Relaxed structures from a DFT study of a Si dangling bond (backed by three O) near the interface of SiO2 on Si(001) (model 2)

They can include metastable forms and reference structures, such as a clean host or a free molecule. Learned potentials proposed many of the starting structures, and made any amorphous part.

A reaction's end (H8O85Si167), relaxed in r2SCAN:
260
Lattice="12.1738 0 0 0 12.1738 0 0.0833 -0.0539 29.9199" pbc="T T T"
H 12.124 8.18 0.061
Si 9.071 6.945 0.212
Si 7.028 10.745 0.547
Si 4.105 5.246 0.665
O 7.854 7.931 0.66
Si 0.93 0.408 0.818
O 8.605 5.573 0.935
H 3.531 1.23 1.109
Si 10.069 3.011 1.119
O 3.859 6.797 1.056
Si 11.165 7.755 1.095
O 2.042 11.422 1.141
Si 4.917 1.758 1.214
Si 0.03 4.103 1.228
Si 10.908 11.646 1.268
Si 7.318 8.837 1.94
O 2.985 9.1 1.883
Si 6.146 0.053 2.215
Si 8.734 4.593 2.243
Si 1.136 2.334 2.299
Si 4.737 3.756 2.367
Si 3.539 7.649 2.413
Si 9.923 1.149 2.498
Si 12.056 6.072 2.47
Si 10.993 9.654 2.468
Si 2.512 10.564 2.453
Si 6.736 4.271 3.537
Si 5.587 7.997 3.505
Si 7.927 0.659 3.641
Si 9.031 9.185 3.622
Si 4.352 11.495 3.615
Si 2.96 3.002 3.68
Si 1.798 6.677 3.708
Si 10.275 5.46 3.827
Si 0.637 10.221 3.829
Si 11.653 1.811 3.883
Si 6.127 6.124 4.897
Si 3.678 1.161 4.977
Si 7.306 2.476 4.993
Si 9.638 7.35 5.049
Si 4.938 9.711 5.015
Si 8.49 10.99 5.019
Si 2.392 4.836 5.051
Si 0.051 12.103 5.133
Si 10.973 3.655 5.161
Si 1.222 8.43 5.17
Si 4.29 5.476 6.31
Si 1.896 0.559 6.421
Si 5.486 1.826 6.353
Si 9.111 3.031 6.427
Si 7.854 6.7 6.405
Si 11.501 7.886 6.435
Si 3.103 9.091 6.404
Si 6.702 10.355 6.406
Si 10.334 11.536 6.404
Si 0.618 4.268 6.487
Si 6.095 0.008 7.74
Si 4.88 3.656 7.718
Si 3.678 7.268 7.746
Si 9.737 1.19 7.762
Si 1.25 2.395 7.772
Si 8.498 4.87 7.765
Si 12.141 6.086 7.818
Si 7.277 8.527 7.769
Si 10.936 9.726 7.782
Si 2.484 10.916 7.777
Si 7.92 0.58 9.112
Si 11.583 1.774 9.118
Si 3.066 3.034 9.117
Si 6.686 4.245 9.126
Si 1.832 6.711 9.122
Si 5.463 7.913 9.133
Si 9.107 9.115 9.125
Si 0.62 10.329 9.114
Si 4.293 11.567 9.123
Si 10.317 5.457 9.154
Si 3.667 1.199 10.493
Si 7.288 2.385 10.466
Si 10.941 3.595 10.463
Si 2.44 4.87 10.457
Si 6.097 6.095 10.477
Si 9.724 7.312 10.49
Si 1.223 8.531 10.506
Si 4.869 9.752 10.493
Si 8.525 10.941 10.491
Si 12.194 12.129 10.51
Si 9.116 2.956 11.814
Si 0.598 4.246 11.787
Si 4.271 5.477 11.815
Si 6.696 10.363 11.844
Si 1.858 0.56 11.874
Si 5.484 1.786 11.867
Si 7.908 6.726 11.852
Si 11.543 7.934 11.852
Si 3.041 9.181 11.866
Si 10.362 11.497 11.87
Si 1.245 2.436 13.135
Si 8.497 4.82 13.092
Si 12.12 6.066 13.128
Si 3.683 7.33 13.139
Si 9.709 1.128 13.209
Si 4.901 3.652 13.174
Si 7.349 8.595 13.221
Si 10.977 9.715 13.322
Si 2.427 10.938 13.349
Si 6.032 12.121 13.264
Si 11.596 1.787 14.447
Si 1.797 6.733 14.378
Si 3.077 3.033 14.493
Si 6.738 4.26 14.528
Si 10.268 5.423 14.463
Si 5.513 7.951 14.508
Si 7.869 0.511 14.598
Si 9.134 9.159 14.706
Si 4.264 11.493 14.748
Si 0.595 10.34 14.766
Si 2.539 4.974 15.685
Si 10.965 3.593 15.769
Si 6.349 6.196 15.813
Si 7.395 2.436 15.852
Si 9.399 7.106 15.873
Si 12.145 0.137 16.016
Si 3.659 1.277 15.953
Si 1.152 8.342 15.974
Si 4.852 9.558 16.113
Si 8.485 10.977 16.158
O 7.864 6.647 16.435
Si 0.605 4.472 16.939
Si 4.218 6.026 17.025
Si 11.482 7.276 17.133
Si 10.097 0.274 17.249
Si 5.555 1.978 17.188
Si 9.348 2.604 17.184
Si 1.792 0.899 17.34
Si 3.203 8.212 17.292
Si 6.741 9.939 17.536
O 12.121 5.84 17.594
O 5.305 3.325 18.068
O 6.001 0.83 18.238
H 2.165 11.944 18.23
Si 1.448 2.988 18.499
O 11.335 8.059 18.543
O 9.139 3.386 18.638
Si 4.258 4.393 18.69
O 2.99 8.509 18.9
O 2.874 3.605 19.022
Si 6.012 11.588 19.003
O 9.909 10.155 19.163
O 8.83 7.841 19.431
Si 7.274 8.381 19.354
Si 10.487 11.649 19.402
O 6.253 7.108 19.507
Si 10.24 8.637 19.556
O 4.531 11.342 19.626
O 0.463 2.909 19.785
O 12.057 11.671 19.862
O 4.865 4.926 20.09
Si 8.898 3.209 20.236
O 7.081 11.678 20.22
O 7.883 1.977 20.464
Si 2.93 8.313 20.509
H 7.05 9.198 20.569
O 9.638 0.06 20.654
Si 5.373 6.347 20.658
O 2.329 0.018 20.806
H 4.305 2.056 20.756
H 5.034 2.123 20.876
Si 8.106 0.473 20.993
O 10.304 2.874 20.956
O 8.237 4.494 20.975
O 4.066 7.254 21.002
O 1.432 7.895 20.955
O 10.965 8.665 20.991
Si 3.654 11.256 20.977
Si 11.888 2.739 21.198
O 3.229 9.723 21.22
Si 0.751 12.092 21.178
Si 12.185 7.9 21.734
O 0.165 1.299 21.775
O 11.694 6.365 21.81
O 6.297 5.971 21.943
O 4.554 11.692 22.238
O 0.127 3.843 22.285
Si 7.347 4.779 22.315
O 0.651 10.962 22.303
O 7.848 0.451 22.583
O 6.633 3.394 22.785
Si 12.009 5.275 22.947
H 7.848 11.798 23.078
O 0.103 8.618 23.195
O 8.263 5.249 23.573
Si 12.222 10.197 23.573
O 1.154 5.785 23.708
Si 4.599 0.003 23.771
O 4.975 1.562 23.768
O 10.715 10.753 23.811
O 10.828 5.279 24.032
Si 6.123 2.626 24.122
O 3.14 11.917 24.426
Si 9.425 4.783 24.609
O 5.703 11.376 24.629
O 9.523 3.166 24.702
O 8.196 10.672 24.721
O 0.965 10.482 24.883
O 7.292 1.875 24.968
O 3.235 5.259 25.026
O 5.626 6.351 24.96
O 6.357 8.869 24.96
Si 9.727 11.103 25.042
O 5.454 3.745 25.068
Si 1.647 5.416 25.187
O 9.655 0.536 25.271
Si 6.73 10.386 25.356
Si 8.832 1.924 25.469
Si 4.742 5.105 25.499
Si 2.388 10.976 25.495
O 0.985 3.983 25.606
Si 6.063 7.594 25.892
O 3.322 9.71 25.875
O 9.202 5.446 26.074
O 1.257 6.631 26.191
O 10.258 10.158 26.237
O 2.917 2.457 26.567
O 7.388 7.24 26.744
O 0.458 1.56 26.809
Si 1.383 2.916 26.767
O 4.864 7.911 26.928
O 2.147 11.746 26.893
O 8.85 2.268 27.046
O 6.701 10.538 26.983
O 4.737 5.165 27.118
H 3.634 2.666 27.175
Si 8.287 6.011 27.282
Si 3.737 9 27.28
O 12.014 8.511 27.5
Si 1.088 7.438 27.586
Si 11.113 9.875 27.574
Si 0.894 0.233 27.665
O 7.311 4.803 27.767
O 11.982 11.222 27.823
O 2.427 8.302 27.921
O 5.426 2.917 28.077
O 1.132 3.697 28.145
Si 5.772 4.508 28.153
O 5.528 0.294 28.26
O 4.43 10.059 28.306
Si 5.848 10.867 28.358
O 9.276 0.155 28.507
O 9.166 6.576 28.526
Si 8.897 1.732 28.55
O 0.925 6.285 28.732
O 10.003 9.788 28.776
Si 5.874 1.679 29.037
O 1.257 0.737 29.165
O 7.466 1.846 29.288
Si 1.309 4.791 29.298
O 9.898 2.641 29.432
O 5.493 5.125 29.612
Si 9.389 11.098 29.595
O 2.882 4.719 29.746

A reaction's end (H8O85Si167), relaxed in HSE06:
260
Lattice="12.1738 0 0 0 12.1738 0 0.0833 -0.0539 29.9199" pbc="T T T"
H 12.098 8.158 0.072
Si 9.048 6.939 0.233
Si 7.027 10.741 0.56
Si 4.107 5.25 0.683
O 7.835 7.922 0.691
Si 0.933 0.403 0.841
O 8.595 5.568 0.957
Si 10.052 3.004 1.112
O 3.89 6.798 1.087
Si 11.144 7.745 1.114
H 3.525 1.224 1.168
Si 4.913 1.752 1.246
Si 0.011 4.094 1.24
O 2.044 11.425 1.172
Si 10.911 11.636 1.288
O 2.987 9.097 1.906
Si 7.31 8.839 1.963
Si 6.151 0.047 2.231
Si 1.129 2.335 2.31
Si 8.734 4.585 2.258
Si 4.741 3.756 2.381
Si 3.543 7.651 2.434
Si 9.922 1.146 2.502
Si 12.045 6.064 2.484
Si 10.992 9.646 2.486
Si 2.514 10.559 2.474
Si 5.587 8.004 3.527
Si 6.737 4.268 3.552
Si 9.029 9.186 3.636
Si 4.356 11.492 3.628
Si 7.931 0.657 3.652
Si 2.957 3.002 3.685
Si 1.793 6.673 3.713
Si 10.27 5.455 3.841
Si 0.636 10.216 3.842
Si 11.648 1.812 3.888
Si 6.13 6.124 4.907
Si 3.679 1.162 4.98
Si 7.307 2.474 5.003
Si 4.94 9.714 5.032
Si 8.491 10.991 5.03
Si 2.391 4.835 5.056
Si 9.636 7.349 5.056
Si 0.048 12.103 5.136
Si 10.972 3.652 5.17
Si 1.222 8.424 5.179
Si 4.29 5.476 6.311
Si 1.895 0.56 6.42
Si 5.486 1.826 6.356
Si 9.112 3.03 6.433
Si 7.855 6.7 6.413
Si 11.5 7.884 6.439
Si 3.103 9.09 6.41
Si 6.705 10.358 6.415
Si 10.336 11.536 6.409
Si 0.619 4.268 6.491
Si 6.096 0.011 7.743
Si 4.882 3.657 7.717
Si 3.68 7.267 7.747
Si 9.74 1.19 7.764
Si 1.252 2.395 7.771
Si 8.501 4.87 7.768
Si 12.143 6.086 7.82
Si 7.279 8.528 7.773
Si 10.938 9.725 7.783
Si 2.483 10.918 7.775
Si 7.922 0.581 9.11
Si 11.587 1.775 9.114
Si 3.069 3.035 9.113
Si 6.688 4.246 9.124
Si 1.833 6.712 9.119
Si 5.464 7.914 9.132
Si 9.109 9.116 9.124
Si 0.622 10.33 9.112
Si 4.292 11.569 9.119
Si 10.319 5.458 9.153
Si 3.669 1.201 10.487
Si 7.29 2.386 10.459
Si 10.946 3.595 10.456
Si 2.443 4.872 10.45
Si 6.101 6.097 10.471
Si 9.728 7.314 10.486
Si 1.226 8.533 10.501
Si 4.87 9.755 10.485
Si 8.528 10.943 10.485
Si 12.196 12.131 10.504
Si 9.12 2.955 11.802
Si 0.602 4.248 11.777
Si 4.275 5.48 11.806
Si 7.912 6.728 11.844
Si 11.546 7.937 11.845
Si 6.696 10.367 11.832
Si 1.86 0.562 11.864
Si 5.487 1.788 11.858
Si 3.045 9.185 11.857
Si 10.366 11.499 11.861
Si 1.248 2.439 13.123
Si 8.503 4.818 13.075
Si 12.124 6.067 13.115
Si 3.69 7.334 13.126
Si 9.712 1.13 13.196
Si 4.907 3.655 13.159
Si 7.354 8.601 13.204
Si 10.983 9.72 13.312
Si 2.43 10.943 13.336
Si 6.034 12.123 13.252
Si 11.599 1.79 14.431
Si 10.274 5.419 14.444
Si 1.802 6.739 14.358
Si 3.083 3.036 14.475
Si 6.745 4.26 14.508
Si 5.52 7.96 14.49
Si 7.874 0.511 14.581
Si 9.135 9.166 14.687
Si 4.266 11.498 14.734
Si 0.602 10.345 14.753
Si 2.547 4.981 15.66
Si 7.401 2.435 15.831
Si 10.971 3.592 15.756
Si 6.36 6.201 15.784
Si 9.404 7.109 15.841
Si 3.663 1.284 15.936
Si 12.152 0.145 15.997
Si 1.161 8.343 15.954
Si 4.861 9.567 16.094
Si 8.485 10.981 16.141
O 7.873 6.649 16.4
Si 0.614 4.481 16.915
Si 4.231 6.033 16.988
Si 11.485 7.281 17.1
Si 10.103 0.274 17.223
Si 5.561 1.984 17.17
Si 9.35 2.599 17.163
Si 1.792 0.923 17.322
Si 3.216 8.215 17.263
Si 6.744 9.956 17.524
O 12.118 5.845 17.555
O 5.32 3.339 18.034
O 6.001 0.846 18.23
H 2.163 11.975 18.22
Si 1.466 3.014 18.484
O 11.334 8.06 18.507
O 9.128 3.365 18.622
Si 4.278 4.407 18.659
O 3.011 8.501 18.872
O 2.902 3.613 18.988
Si 6.017 11.609 19
O 9.947 10.163 19.141
Si 7.286 8.4 19.342
O 8.839 7.867 19.388
Si 10.503 11.659 19.381
O 6.273 7.123 19.497
Si 10.253 8.639 19.531
O 4.536 11.376 19.624
O 0.501 2.96 19.783
O 12.069 11.708 19.844
O 4.881 4.939 20.057
Si 8.913 3.208 20.224
O 7.068 11.705 20.232
O 7.91 1.977 20.491
Si 2.953 8.314 20.48
H 7.045 9.246 20.524
O 9.65 0.054 20.637
Si 5.393 6.354 20.637
O 2.333 0.014 20.806
O 10.332 2.886 20.917
O 1.458 7.897 20.928
Si 8.126 0.464 21.004
O 8.258 4.489 20.972
O 4.086 7.259 20.981
O 11.001 8.663 20.953
Si 3.659 11.261 20.969
Si 11.911 2.771 21.181
O 3.25 9.724 21.191
Si 0.754 12.117 21.166
Si 12.214 7.904 21.705
O 0.19 1.332 21.753
O 11.733 6.373 21.804
O 6.302 5.965 21.925
O 4.546 11.699 22.237
O 0.116 3.858 22.293
Si 7.345 4.771 22.294
O 0.616 11.003 22.299
H 7.941 0.333 22.451
O 6.582 3.394 22.721
O 8.503 8.225 22.654
H 9.124 8.936 22.819
Si 12.002 5.29 22.954
O 0.134 8.635 23.159
H 7.787 8.373 23.277
O 8.226 5.167 23.597
Si 12.221 10.203 23.557
O 1.139 5.777 23.74
Si 4.603 -0.006 23.773
O 4.989 1.552 23.756
O 10.69 10.695 23.806
O 10.798 5.306 24.011
Si 6.122 2.64 24.076
O 3.153 11.915 24.44
Si 9.42 4.789 24.622
O 5.71 11.367 24.623
O 7.348 1.875 24.824
O 9.578 3.18 24.77
O 8.208 10.64 24.808
O 0.963 10.501 24.862
O 3.225 5.22 25.035
O 5.594 6.359 24.959
O 6.365 8.86 24.965
Si 9.731 11.098 25.049
O 5.477 3.745 25.051
O 9.673 0.539 25.22
Si 1.641 5.4 25.209
Si 6.725 10.386 25.374
Si 8.845 1.919 25.45
Si 4.739 5.092 25.492
Si 2.377 10.985 25.498
O 0.968 3.978 25.639
Si 6.04 7.589 25.901
O 3.292 9.715 25.902
O 9.187 5.467 26.08
O 1.267 6.618 26.213
O 10.313 10.198 26.253
O 2.899 2.445 26.574
Si 1.371 2.911 26.794
O 7.354 7.223 26.758
O 0.439 1.563 26.858
O 4.842 7.92 26.926
O 2.128 11.762 26.887
O 8.768 2.199 27.036
O 6.648 10.53 26.997
O 4.749 5.146 27.107
H 3.613 2.632 27.189
Si 8.269 6.008 27.295
Si 3.716 9 27.298
O 12.016 8.507 27.515
Si 1.082 7.428 27.602
Si 11.128 9.878 27.599
Si 0.895 0.233 27.697
O 7.306 4.79 27.779
O 2.419 8.289 27.94
O 12.006 11.209 27.884
O 5.417 2.904 28.099
O 1.156 3.696 28.172
Si 5.768 4.493 28.159
O 5.486 0.28 28.292
O 4.408 10.042 28.338
Si 5.819 10.858 28.382
O 9.283 0.148 28.534
O 9.133 6.577 28.546
Si 8.867 1.711 28.555
O 0.908 6.28 28.747
O 10.004 9.787 28.783
Si 5.849 1.662 29.06
O 1.274 0.732 29.192
O 7.441 1.803 29.302
Si 1.3 4.795 29.323
O 9.853 2.646 29.425
O 5.473 5.117 29.608
Si 9.393 11.088 29.613
O 2.862 4.742 29.797

A reaction's end (H8O85Si167), relaxed in HSE06:
260
Lattice="12.1738 0 0 0 12.1738 0 0.0833 -0.0539 29.9199" pbc="T T T"
H 12.092 8.163 0.07
Si 9.04 6.936 0.223
Si 7.021 10.741 0.553
Si 4.112 5.26 0.685
O 7.828 7.918 0.686
Si 0.927 0.399 0.843
O 8.593 5.564 0.949
Si 10.053 3.01 1.128
O 3.915 6.811 1.089
Si 11.136 7.747 1.107
H 3.519 1.227 1.161
Si 4.907 1.753 1.237
Si 0.009 4.102 1.242
O 2.04 11.425 1.177
Si 10.905 11.639 1.29
O 2.984 9.099 1.905
Si 7.306 8.839 1.956
Si 6.145 0.048 2.224
Si 1.126 2.337 2.305
Si 8.729 4.591 2.258
Si 4.74 3.757 2.377
Si 3.546 7.655 2.434
Si 9.919 1.147 2.507
Si 12.04 6.071 2.482
Si 10.985 9.646 2.482
Si 2.51 10.559 2.477
Si 6.733 4.269 3.548
Si 5.587 8.008 3.528
Si 7.923 0.658 3.647
Si 9.022 9.186 3.63
Si 4.353 11.494 3.625
Si 2.954 3.003 3.679
Si 1.791 6.676 3.706
Si 10.265 5.461 3.839
Si 0.629 10.214 3.839
Si 11.647 1.814 3.886
Si 6.125 6.125 4.902
Si 3.674 1.163 4.974
Si 7.302 2.475 4.996
Si 2.385 4.835 5.048
Si 4.936 9.717 5.029
Si 8.485 10.992 5.023
Si 9.629 7.352 5.053
Si 0.044 12.102 5.131
Si 10.967 3.655 5.164
Si 1.218 8.423 5.174
Si 5.48 1.828 6.349
Si 4.284 5.476 6.303
Si 1.891 0.56 6.413
Si 9.106 3.029 6.425
Si 7.849 6.7 6.407
Si 11.494 7.884 6.432
Si 3.098 9.091 6.404
Si 6.701 10.359 6.41
Si 10.33 11.536 6.401
Si 0.614 4.269 6.484
Si 6.09 0.012 7.734
Si 4.875 3.657 7.708
Si 3.674 7.267 7.738
Si 9.734 1.189 7.755
Si 1.246 2.395 7.761
Si 8.494 4.869 7.759
Si 12.136 6.086 7.812
Si 7.272 8.527 7.765
Si 10.932 9.725 7.775
Si 2.478 10.918 7.767
Si 7.917 0.58 9.1
Si 11.58 1.773 9.104
Si 3.062 3.034 9.103
Si 6.681 4.245 9.114
Si 10.312 5.456 9.144
Si 1.827 6.712 9.109
Si 5.457 7.913 9.121
Si 9.102 9.114 9.114
Si 0.615 10.329 9.101
Si 4.286 11.57 9.108
Si 7.282 2.384 10.448
Si 10.937 3.593 10.445
Si 2.435 4.87 10.438
Si 3.661 1.2 10.476
Si 6.092 6.095 10.459
Si 9.719 7.312 10.476
Si 1.219 8.532 10.489
Si 4.863 9.754 10.472
Si 8.52 10.941 10.474
Si 12.189 12.129 10.493
Si 5.479 1.784 11.845
Si 9.111 2.952 11.79
Si 0.594 4.246 11.763
Si 4.266 5.478 11.793
Si 7.902 6.725 11.832
Si 11.539 7.934 11.832
Si 3.037 9.186 11.841
Si 6.688 10.364 11.819
Si 10.359 11.496 11.847
Si 1.853 0.56 11.852
Si 1.239 2.437 13.107
Si 4.899 3.652 13.144
Si 8.492 4.814 13.062
Si 12.115 6.065 13.102
Si 3.681 7.334 13.107
Si 9.703 1.125 13.181
Si 7.343 8.597 13.191
Si 6.023 12.119 13.239
Si 10.975 9.716 13.297
Si 2.423 10.94 13.323
Si 1.794 6.742 14.339
Si 11.59 1.786 14.412
Si 10.263 5.415 14.428
Si 3.074 3.033 14.456
Si 6.736 4.254 14.497
Si 5.508 7.953 14.476
Si 7.864 0.503 14.564
Si 9.127 9.16 14.668
Si 0.594 10.341 14.738
Si 4.256 11.493 14.723
Si 2.545 4.984 15.633
Si 10.961 3.588 15.736
Si 7.391 2.425 15.815
Si 6.35 6.196 15.77
Si 9.393 7.104 15.822
Si 3.649 1.282 15.919
Si 1.15 8.341 15.94
Si 12.142 0.141 15.977
Si 4.846 9.555 16.082
Si 8.478 10.972 16.121
O 7.862 6.648 16.387
Si 0.612 4.483 16.876
Si 4.222 6.028 16.976
Si 9.339 2.595 17.146
Si 11.473 7.275 17.081
Si 10.093 0.266 17.199
Si 5.548 1.976 17.152
Si 1.778 0.92 17.305
Si 3.199 8.205 17.255
O 12.113 5.841 17.528
Si 6.734 9.943 17.501
O 5.316 3.334 18.015
O 5.97 0.833 18.214
H 2.153 11.973 18.201
Si 1.455 3.022 18.447
O 11.313 8.041 18.495
O 9.107 3.368 18.598
Si 4.271 4.396 18.641
O 2.981 8.481 18.865
O 2.894 3.601 18.965
Si 6.009 11.591 18.972
O 9.912 10.141 19.113
Si 7.265 8.389 19.325
Si 10.486 11.633 19.348
O 8.815 7.843 19.4
O 6.24 7.123 19.486
Si 10.231 8.623 19.514
O 4.541 11.333 19.612
O 0.462 3.027 19.724
O 12.055 11.649 19.806
O 4.874 4.921 20.043
Si 8.89 3.205 20.2
O 7.09 11.679 20.175
O 7.892 1.969 20.456
Si 2.923 8.292 20.473
H 7.048 9.216 20.533
O 9.643 0.053 20.594
Si 5.369 6.34 20.626
O 2.323 -0.023 20.755
O 10.311 2.889 20.89
O 1.424 7.889 20.924
O 10.96 8.646 20.944
Si 3.65 11.233 20.949
Si 8.118 0.461 20.956
O 8.232 4.481 20.953
O 4.05 7.227 20.969
Si 11.894 2.787 21.125
Si 0.745 12.094 21.113
O 3.238 9.698 21.183
O 0.198 1.337 21.639
Si 12.18 7.905 21.705
O 11.692 6.376 21.819
O 6.293 5.961 21.908
O 4.524 11.686 22.218
O 0.104 3.854 22.258
Si 7.336 4.767 22.288
O 0.599 11.022 22.285
O 7.876 0.403 22.545
O 6.607 3.393 22.756
Si 11.988 5.273 22.946
H 7.861 11.74 23.015
O 0.1 8.654 23.146
Si 12.206 10.224 23.548
O 8.243 5.226 23.555
O 4.97 1.55 23.731
O 1.122 5.765 23.73
Si 4.591 -0.007 23.751
O 10.696 10.748 23.822
H 0.368 1.378 23.934
O 10.797 5.268 24.017
Si 6.097 2.63 24.091
O 3.145 11.916 24.427
H 12.208 1.314 24.593
Si 9.397 4.783 24.607
O 5.702 11.365 24.596
O 9.504 3.171 24.736
O 8.184 10.644 24.736
O 0.965 10.486 24.847
O 7.269 1.897 24.945
O 5.405 3.743 25.024
O 3.196 5.261 25.05
O 5.587 6.35 24.956
O 6.33 8.862 24.969
Si 9.706 11.1 25.049
Si 1.611 5.417 25.212
O 9.612 0.532 25.269
Si 6.71 10.379 25.353
Si 8.798 1.924 25.474
Si 4.71 5.099 25.49
Si 2.368 10.989 25.486
O 0.946 3.998 25.66
Si 6.024 7.586 25.893
O 3.291 9.728 25.897
O 9.166 5.465 26.062
O 1.222 6.644 26.2
O 10.252 10.178 26.253
O 2.883 2.449 26.554
Si 1.363 2.925 26.804
O 7.341 7.228 26.752
O 0.418 1.589 26.898
O 4.821 7.905 26.919
O 2.103 11.774 26.869
O 6.662 10.548 26.977
O 8.803 2.241 27.056
O 4.73 5.143 27.106
H 3.606 2.624 27.161
Si 8.254 6.009 27.283
Si 3.709 9.001 27.288
O 11.993 8.521 27.516
Si 1.062 7.446 27.596
Si 11.097 9.885 27.59
Si 0.877 0.237 27.694
O 7.291 4.79 27.765
O 2.402 8.305 27.928
O 11.972 11.223 27.851
O 5.405 2.903 28.09
Si 5.755 4.491 28.15
O 1.18 3.707 28.187
O 5.492 0.282 28.285
O 4.419 10.04 28.321
Si 5.828 10.86 28.364
O 9.273 0.162 28.541
O 9.122 6.573 28.535
Si 8.869 1.728 28.566
O 0.9 6.293 28.74
O 9.988 9.796 28.789
Si 5.847 1.666 29.052
O 1.268 0.71 29.193
O 7.437 1.822 29.3
Si 1.298 4.815 29.329
O 9.855 2.654 29.444
O 5.47 5.113 29.603
Si 9.383 11.1 29.617
O 2.853 4.771 29.816
